Relaxed structures from a DFT study of the aqueous equilibrium [Ga(C2H8N2)(H2O)4]³⁺ + C2H8N2 ⇌ [Ga(C2H8N2)2(H2O)2]³⁺ + 2 H2O; ligand, in any protonation state: ethylenediamine

They can include metastable forms and fragments. Learned potentials proposed many of the starting structures.

A dissolved species (4 C, 1 Ga, 20 H, 4 N and 2 O atoms, charge +3, singlet), relaxed in B3LYP-D4 in a continuum of water:
31
pbc="F F F"
Ga -0.359 -0.201 0.159
N -1.387 0.149 -1.589
C -0.663 -0.495 -2.717
C 0.835 -0.347 -2.484
N 1.153 -0.831 -1.116
H -1.472 1.158 -1.753
H -2.344 -0.208 -1.525
H -0.945 -1.557 -2.733
H -0.952 -0.041 -3.674
H 1.129 0.711 -2.54
H 1.401 -0.907 -3.241
H 1.215 -1.854 -1.105
H 2.07 -0.487 -0.816
N 0.651 -0.611 1.902
C 1.586 0.51 2.182
C 0.891 1.821 1.839
N 0.346 1.725 0.459
H -0.019 -0.717 2.671
H 1.16 -1.499 1.844
H 2.474 0.369 1.549
H 1.902 0.502 3.234
H 0.048 1.998 2.52
H 1.592 2.662 1.925
H 1.077 1.944 -0.227
H -0.39 2.423 0.315
O -2.025 0.358 1.3
O -1.151 -2.14 0.118
H -2.59 1.071 0.954
H -2.628 -0.332 1.624
H -0.581 -2.872 0.41
H -2.024 -2.301 0.516

A dissolved species (4 C, 1 Ga, 22 H, 4 N and 3 O atoms, charge +3, singlet), relaxed in B3LYP-D4 in a continuum of water:
34
pbc="F F F"
Ga -0.232 0.067 -0.496
N 1.323 -1.011 0.408
C 1.901 -0.698 1.746
C 2.906 0.442 1.739
N 2.28 1.785 1.594
H 2.083 -1.025 -0.281
H 1.001 -1.983 0.444
H 2.436 -1.588 2.107
H 1.083 -0.496 2.451
H 3.46 0.43 2.686
H 3.626 0.325 0.917
H 1.708 1.842 0.686
H 2.997 2.52 1.575
N -1.491 -1.604 -0.447
C -2.645 -1.388 -1.355
C -3.081 0.066 -1.249
N -1.89 0.926 -1.436
H -0.991 -2.459 -0.709
H -1.819 -1.753 0.512
H -3.475 -2.062 -1.102
H -2.312 -1.614 -2.378
H -3.49 0.269 -0.249
H -3.857 0.291 -1.994
H -2.062 1.866 -1.069
H -1.684 1.04 -2.433
O 0.432 -0.637 -2.38
O 0.867 1.602 -0.645
O -1.092 0.67 1.33
H -1.155 0.032 2.061
H 0.391 2.401 -0.912
H 0.635 -1.58 -2.501
H -0.712 1.479 1.713
H 1.654 1.993 2.382
H 1.203 -0.149 -2.715

A dissolved species (4 C, 1 Ga, 22 H, 4 N and 3 O atoms, charge +3, singlet), relaxed in B3LYP-D4 in a continuum of water:
34
pbc="F F F"
Ga -0.721 -0.298 -0.211
N 0.452 0.854 2.956
C -0.673 1.81 2.742
C -0.709 2.403 1.342
N -1.386 1.545 0.322
H 1.361 1.306 2.794
H 0.454 0.512 3.925
H -0.544 2.627 3.463
H -1.607 1.284 2.981
H -1.263 3.35 1.396
H 0.306 2.634 0.987
H -1.43 2.086 -0.551
H -2.367 1.427 0.601
N 1.06 0.416 -1.042
C 2.194 -0.508 -1.324
C 1.794 -1.861 -1.89
N 0.96 -1.754 -3.122
H 1.422 1.161 -0.439
H 0.791 0.897 -1.908
H 2.896 -0.006 -2.007
H 2.721 -0.696 -0.379
H 2.706 -2.419 -2.138
H 1.214 -2.45 -1.168
H 0.839 -2.676 -3.56
H 1.379 -1.135 -3.828
O -2.636 -0.994 0.64
O -1.28 -0.85 -1.891
O 0.156 -1.172 1.169
H -2.64 -1.926 0.914
H -3.405 -0.898 0.051
H -0.001 -1.396 -2.856
H -2.067 -1.414 -1.878
H -0.365 -1.868 1.596
H 0.387 0.007 2.314

A dissolved species (4 C, 1 Ga, 20 H, 4 N and 2 O atoms, charge +3, singlet), relaxed in B3LYP-D4 in a continuum of water:
31
pbc="F F F"
Ga -0.317 -0.557 0.141
N 0.7 -0.073 1.899
C 0.023 -0.773 3.02
C -1.479 -0.71 2.78
N -1.755 -1.197 1.4
H 1.686 -0.345 1.841
H 0.694 0.94 2.059
H 0.367 -1.818 3.021
H 0.28 -0.318 3.986
H -1.836 0.328 2.842
H -2.022 -1.317 3.517
H -1.77 -2.224 1.377
H -2.681 -0.894 1.082
N 1.943 0.253 -2.514
C 1.002 1.41 -2.578
C 0.659 1.995 -1.215
N -0.496 1.327 -0.538
H 1.592 -0.526 -1.885
H 2.097 -0.139 -3.451
H 1.488 2.184 -3.184
H 0.099 1.077 -3.108
H 0.389 3.049 -1.361
H 1.524 1.961 -0.537
H -1.312 1.374 -1.159
H -0.753 1.904 0.273
O -1.574 -1.121 -1.491
O 0.957 -1.567 -0.73
H -2.516 -0.88 -1.466
H 1.7 -1.818 -0.16
H 2.861 0.545 -2.155
H -1.546 -2.069 -1.703

A dissolved species with 12 outer waters (4 C, 1 Ga, 44 H, 4 N and 14 O atoms, charge +3, singlet), relaxed in B3LYP-D4 in a continuum of water:
67
pbc="F F F"
Ga 1.118 0.728 -0.618
N 0.119 0.897 -2.422
C 0.857 0.149 -3.466
C 2.352 0.345 -3.246
N 2.672 0.01 -1.838
H 0.045 1.894 -2.665
H -0.842 0.556 -2.343
H 0.594 -0.914 -3.37
H 0.568 0.487 -4.471
H 2.625 1.396 -3.417
H 2.928 -0.279 -3.945
H 2.762 -1.007 -1.729
H 3.576 0.408 -1.572
N 2.207 0.558 1.134
C 3.142 1.705 1.232
C 2.448 2.958 0.709
N 1.904 2.67 -0.637
H 1.556 0.569 1.925
H 2.711 -0.337 1.198
H 4.022 1.474 0.614
H 3.478 1.852 2.268
H 1.608 3.228 1.364
H 3.151 3.802 0.683
H 2.642 2.764 -1.34
H 1.171 3.337 -0.911
O -0.446 1.472 0.442
O 0.383 -1.172 -0.397
H -1.226 1.857 -0.046
H -0.794 0.897 1.186
H 0.403 -1.519 0.546
H -0.549 -1.326 -0.732
O -0.356 3.892 -2.139
H -0.6 4.675 -2.654
H -1.196 3.553 -1.755
O 0.584 -2.099 2.07
H 1.54 -2.323 2.029
H 0.059 -2.935 2.098
O -3.441 0.495 -2.35
H -2.984 -0.301 -1.982
H -3.219 0.505 -3.294
O -5.624 -1.918 1.93
H -5.827 -2.268 2.812
H -6.022 -1.033 1.923
O 2.41 -2.958 -1.161
H 2.258 -3.852 -1.501
H 1.523 -2.568 -1.015
O -2.443 2.552 -0.947
H -2.857 1.83 -1.494
H -3.164 2.972 -0.454
O 3.235 -2.266 1.376
H 3.085 -2.64 0.476
H 3.996 -2.74 1.741
O -1.249 -0.095 2.404
H -0.505 -0.733 2.486
H -1.37 0.327 3.289
O -1.303 -4.073 2.042
H -1.246 -4.699 1.305
H -1.979 -3.407 1.764
O -2.11 -1.608 -1.189
H -2.518 -1.785 -0.294
H -2.189 -2.438 -1.684
O -1.701 1.133 4.813
H -1.533 0.566 5.583
H -1.144 1.913 4.96
O -2.939 -1.975 1.32
H -2.468 -1.242 1.786
H -3.891 -1.914 1.57

A dissolved species with 12 outer waters (4 C, 1 Ga, 46 H, 4 N and 15 O atoms, charge +3, singlet), relaxed in B3LYP-D4 in a continuum of water:
70
pbc="F F F"
Ga -0.541 -0.358 -0.354
N 1.441 -1.018 -0.087
C 2.305 -0.627 1.056
C 2.868 0.779 0.938
N 1.841 1.845 1.064
H 1.929 -0.787 -0.958
H 1.392 -2.041 -0.099
H 3.164 -1.311 1.102
H 1.733 -0.742 1.986
H 3.611 0.931 1.732
H 3.369 0.919 -0.031
H 1.122 1.773 0.289
H 2.264 2.792 1.025
N -1.316 -2.201 0.296
C -2.762 -2.275 -0.017
C -3.381 -0.889 0.121
N -2.565 0.063 -0.657
H -0.827 -2.981 -0.156
H -1.172 -2.289 1.308
H -3.272 -2.992 0.642
H -2.864 -2.629 -1.053
H -3.373 -0.569 1.172
H -4.424 -0.902 -0.227
H -2.769 1.031 -0.396
H -2.784 -0.018 -1.659
O -0.388 -1.222 -2.271
O 0.072 1.35 -0.948
O -0.654 0.301 1.59
H -0.979 -0.328 2.29
H -0.637 2.026 -0.943
H -0.276 -2.216 -2.223
H -1.024 1.206 1.771
H 1.339 1.773 1.955
H 0.387 -0.9 -2.812
O -2.766 -0.682 -3.646
H -2.621 0.022 -4.296
H -1.871 -0.899 -3.307
O -2.066 3.17 -0.635
H -1.98 4.093 -0.914
H -1.923 3.174 0.342
O -1.432 -1.606 3.264
H -2.401 -1.689 3.448
H -0.991 -1.662 4.124
O 2.033 1.975 -2.59
H 1.287 1.771 -1.948
H 2.827 2.047 -2.04
O 2.594 -4.06 -1.228
H 2.749 -4.008 -0.272
H 3.062 -3.275 -1.612
O -1.521 2.798 2.023
H -2.256 2.902 2.646
H -0.8 3.402 2.348
O 3.81 -1.943 -2.441
H 3.115 -1.403 -2.891
H 4.248 -1.33 -1.831
O 1.796 -0.47 -3.615
H 1.758 -0.465 -4.584
H 1.957 0.475 -3.335
O 0.42 4.487 2.856
H 0.789 4.234 3.716
H 1.199 4.574 2.261
O 2.62 4.606 1.12
H 3.453 4.917 1.511
H 2.504 5.138 0.316
O -0.023 -3.815 -1.855
H 0.94 -3.955 -1.646
H -0.261 -4.487 -2.511
O -4.133 -1.852 3.599
H -4.546 -1.078 4.014
H -4.395 -2.598 4.162
